Relaxed point defects in VF5 (Pnma)

Each is one defect in a periodic cell, named by the atoms that it adds and removes. Nearby atoms may have rearranged, and its site needn't be the most stable one. Unless it was free, the lattice is the bulk crystal's, which may come from another functional.

Mo in place of one V atom (F80MoV15, charge +1), loosely relaxed in HSE06:
96
Lattice="7.3268 -5.3783 0 7.3268 5.3783 0 0 0 15.7858" pbc="T T T"
F 9.129 -1.345 0.565
F 9.129 4.033 0.565
F 8.387 -4.033 0.664
F 8.387 1.345 0.663
F 3.909 -2.612 1.305
F 3.915 -0.091 1.298
F 11.242 -0.089 1.303
F 3.909 2.768 1.301
F 6.565 -2.766 1.95
V 2.931 -1.347 1.881
V 10.257 -1.347 1.881
F 6.556 0.085 1.944
F 13.884 0.085 1.945
F 6.564 2.612 1.949
V 7.655 -4.034 2.23
V 7.655 1.344 2.229
F 9.046 -2.688 2.616
F 1.718 -0.001 2.613
F 9.044 -0.002 2.613
F 9.045 2.691 2.616
F 3.544 -1.344 3.491
F 10.871 -1.344 3.491
F 3.893 1.344 3.93
F 11.211 1.343 3.942
F 7.554 -4.036 3.951
F 7.552 1.342 3.951
F 7.208 -1.346 4.393
F 7.21 4.037 4.394
F 5.379 -2.687 5.276
F 5.375 -0.004 5.274
F 12.704 -0.004 5.278
F 5.378 2.692 5.271
V 3.979 1.345 5.642
V 11.313 1.343 5.653
F 10.22 -2.765 5.935
F 2.882 0.086 5.937
V 6.583 -1.341 5.989
F 10.219 0.085 5.958
F 10.228 2.611 5.956
V 6.584 4.025 5.989
F 7.565 -2.601 6.594
F 0.243 -0.098 6.595
F 7.569 -0.088 6.588
F 7.564 2.768 6.588
F 4.707 1.344 7.218
F 12.052 1.343 7.229
F 5.463 -1.342 7.325
F 12.79 -1.348 7.325
F 1.837 1.346 8.391
F 9.187 1.345 8.469
F 2.645 -1.345 8.608
F 9.98 -1.342 8.608
F 7.032 -2.74 9.164
F 7.078 0.064 9.215
F 14.357 0.051 9.167
F 7.076 2.624 9.216
Mo 8.064 -4.033 9.808
F 4.551 -2.72 9.848
V 8.037 1.344 9.751
F 4.435 -0.144 9.862
F 11.894 0.017 9.855
F 4.423 2.819 9.869
V 3.445 -1.494 10.123
V 10.774 -1.198 10.127
F 9.206 -2.728 10.529
F 1.888 0.047 10.526
F 9.34 0.005 10.498
F 9.335 2.683 10.501
F 7.261 -4.036 11.408
F 7.523 1.342 11.38
F 7.108 -1.356 11.833
F 10.771 -1.352 11.826
F 3.447 -1.339 11.823
F 7.11 4.045 11.835
F 3.778 1.343 12.279
F 11.118 1.343 12.295
F 5.609 2.686 13.15
F 5.597 -2.682 13.174
F 5.61 0 13.153
F 12.924 -0.011 13.177
V 6.987 -1.334 13.573
V 6.987 4.022 13.574
F 8.077 -2.61 13.83
F 0.756 -0.088 13.835
F 8.091 -0.079 13.833
F 8.083 2.759 13.833
V 4.383 1.346 13.905
V 11.708 1.346 13.928
F 10.735 -2.763 14.458
F 3.402 0.081 14.458
F 10.721 0.085 14.476
F 10.728 2.613 14.475
F 6.253 -1.335 15.124
F 6.253 4.021 15.125
F 5.519 -4.035 15.217
F 5.517 1.344 15.2

Mo in place of one V atom (F80MoV15, atomic moments summing to 1 μB), loosely relaxed in HSE06:
96
Lattice="7.3268 -5.3783 0 7.3268 5.3783 0 0 0 15.7858" pbc="T T T"
F 9.136 -1.345 0.563
F 9.136 4.034 0.564
F 8.365 -4.033 0.664
F 8.363 1.346 0.664
F 3.913 -2.611 1.317
F 3.917 -0.088 1.31
F 11.245 -0.086 1.314
F 3.911 2.769 1.311
V 2.931 -1.346 1.883
V 10.257 -1.346 1.882
F 6.551 -2.767 1.965
F 6.547 0.082 1.963
F 13.875 0.081 1.963
F 6.55 2.611 1.964
V 7.645 -4.034 2.236
V 7.645 1.344 2.235
F 9.037 -2.687 2.61
F 1.712 0.001 2.608
F 9.038 0 2.606
F 9.037 2.691 2.609
F 3.53 -1.343 3.498
F 10.856 -1.345 3.496
F 3.882 1.345 3.906
F 11.205 1.344 3.914
F 7.56 -4.035 3.957
F 7.561 1.344 3.957
F 7.181 -1.338 4.364
F 7.182 4.028 4.36
F 5.369 0.004 5.248
F 5.373 2.683 5.247
F 5.371 -2.695 5.254
F 12.694 0 5.253
V 3.98 1.344 5.627
V 11.303 1.343 5.635
F 10.216 -2.765 5.903
F 2.881 0.081 5.903
F 10.206 0.08 5.913
F 10.213 2.612 5.912
V 6.587 -1.345 5.981
V 6.589 4.031 5.978
F 7.577 -2.608 6.538
F 0.253 -0.084 6.532
F 7.57 -0.085 6.555
F 7.573 2.771 6.552
F 4.7 1.343 7.199
F 12.028 1.341 7.203
F 12.789 -1.351 7.289
F 5.457 -1.339 7.288
F 1.916 1.346 8.409
F 9.176 1.35 8.438
F 2.691 -1.348 8.581
F 10.019 -1.331 8.587
F 7.008 -2.703 9.122
F 14.336 0.024 9.112
F 7.098 0.077 9.197
F 7.085 2.617 9.193
Mo 8.063 -4.031 9.776
V 8.063 1.354 9.765
F 4.469 -2.675 9.908
F 4.494 -0.122 9.906
F 11.813 -0.023 9.92
F 4.473 2.808 9.916
V 3.393 -1.392 10.16
V 10.715 -1.286 10.168
F 9.277 -2.63 10.534
F 1.958 -0.051 10.529
F 9.306 0.036 10.509
F 9.29 2.664 10.507
F 7.348 -4.035 11.425
F 7.436 1.343 11.373
F 7.077 -1.34 11.83
F 7.077 4.036 11.828
F 3.444 -1.37 11.883
F 10.765 -1.316 11.892
F 3.772 1.345 12.297
F 11.111 1.346 12.313
F 5.604 -2.684 13.193
F 5.601 0.004 13.181
F 12.93 -0.003 13.195
F 5.602 2.689 13.177
V 6.996 -1.334 13.554
V 6.997 4.028 13.552
F 8.093 -2.602 13.816
F 0.77 -0.086 13.815
F 8.098 -0.072 13.814
F 8.095 2.763 13.811
V 4.38 1.349 13.911
V 11.714 1.349 13.926
F 10.728 -2.764 14.477
F 3.397 0.088 14.481
F 10.728 0.09 14.495
F 10.732 2.613 14.493
F 6.287 -1.331 15.128
F 6.29 4.023 15.127
F 5.516 -4.031 15.235
F 5.506 1.349 15.223

Si in place of one V atom (F80SiV15, charge +3), loosely relaxed in r2SCAN+rVV10:
96
Lattice="7.3268 -5.3783 0 7.3268 5.3783 0 0 0 15.7858" pbc="T T T"
F 9.099 -1.36 0.624
F 9.107 4.047 0.599
F 8.229 -4.005 0.681
F 8.401 1.361 0.683
F 3.947 -2.642 1.344
F 3.883 -0.069 1.343
F 11.32 -0.061 1.314
F 3.846 2.744 1.346
V 2.945 -1.389 1.886
V 10.288 -1.272 1.888
F 6.547 0.057 1.918
F 6.486 2.633 1.933
F 6.637 -2.83 2.02
F 13.961 0.16 1.95
V 7.589 1.372 2.221
Si 7.762 -4.034 2.282
F 9.054 -0.009 2.631
F 1.614 0.127 2.609
F 8.995 2.713 2.639
F 8.941 -2.851 2.66
F 10.793 -1.403 3.537
F 3.424 -1.293 3.544
F 7.343 -4.081 3.911
F 3.869 1.333 3.911
F 11.179 1.337 3.901
F 7.514 1.327 3.955
F 7.22 -1.371 4.346
F 7.218 4.039 4.358
F 5.353 -2.672 5.229
F 5.395 -0.005 5.231
F 12.704 0.002 5.234
F 5.379 2.701 5.233
V 3.981 1.348 5.645
V 11.282 1.355 5.642
F 10.209 -2.763 5.947
F 10.176 2.619 5.927
V 6.623 -1.346 5.981
F 2.912 0.06 5.977
F 10.222 0.054 5.953
V 6.616 4.042 5.995
F 7.562 -2.648 6.569
F 0.276 -0.068 6.572
F 7.613 -0.083 6.563
F 7.56 2.749 6.592
F 4.788 1.362 7.196
F 12.07 1.372 7.197
F 5.456 -1.333 7.289
F 12.767 -1.312 7.29
F 1.892 1.353 8.505
F 9.215 1.356 8.507
F 2.592 -1.344 8.591
F 9.918 -1.341 8.59
F 7.086 -2.733 9.217
F 7.072 0.089 9.214
F 14.399 0.085 9.217
F 7.085 2.649 9.227
V 8.045 -4.018 9.804
F 4.46 -0.056 9.848
V 8.043 1.361 9.81
F 4.461 -2.618 9.865
F 11.784 -0.053 9.85
F 4.461 2.763 9.861
V 3.374 -1.336 10.149
V 10.7 -1.335 10.148
F 9.294 -2.681 10.555
F 1.962 0.009 10.551
F 9.285 0.009 10.551
F 9.294 2.697 10.559
F 7.46 -4.021 11.441
F 7.457 1.356 11.446
F 7.151 -1.326 11.816
F 7.154 4.053 11.821
F 3.472 -1.326 11.893
F 10.798 -1.329 11.891
F 11.118 1.359 12.247
F 3.813 1.361 12.25
F 5.633 -2.677 13.133
F 12.959 0.018 13.142
F 5.636 0.015 13.155
F 5.634 2.71 13.154
V 7.041 -1.334 13.559
V 7.04 4.054 13.561
F 8.118 -2.622 13.854
F 8.13 -0.059 13.871
F 0.794 -0.045 13.874
V 4.383 1.366 13.893
V 11.711 1.366 13.876
F 8.123 2.771 13.862
F 10.742 -2.731 14.472
F 3.41 0.086 14.469
F 10.745 0.09 14.477
F 10.753 2.648 14.473
F 6.243 -1.34 15.109
F 6.243 4.049 15.114
F 5.557 -4.016 15.181
F 5.544 1.359 15.201
